Relaxed structures: bilayer TaSe2Br2

The layers stand free in vacuum.

One layer alone (4 Br, 4 Se and 2 Ta atoms), relaxed in r2SCAN+rVV10:
10
Lattice="6.6362 0 0 -3.3181 5.8247 0 0 0 25.92" pbc="T T F"
Se 2.719 0 14.083
Br 0.572 2.438 14.747
Br 3.89 3.386 14.747
Se 4.611 0 15.383
Ta 2.635 1.451 16.274
Ta -0.683 4.373 16.274
Se 0.661 0 17.165
Br 4.699 2.438 17.801
Br 1.381 3.387 17.801
Se 2.552 0 18.464
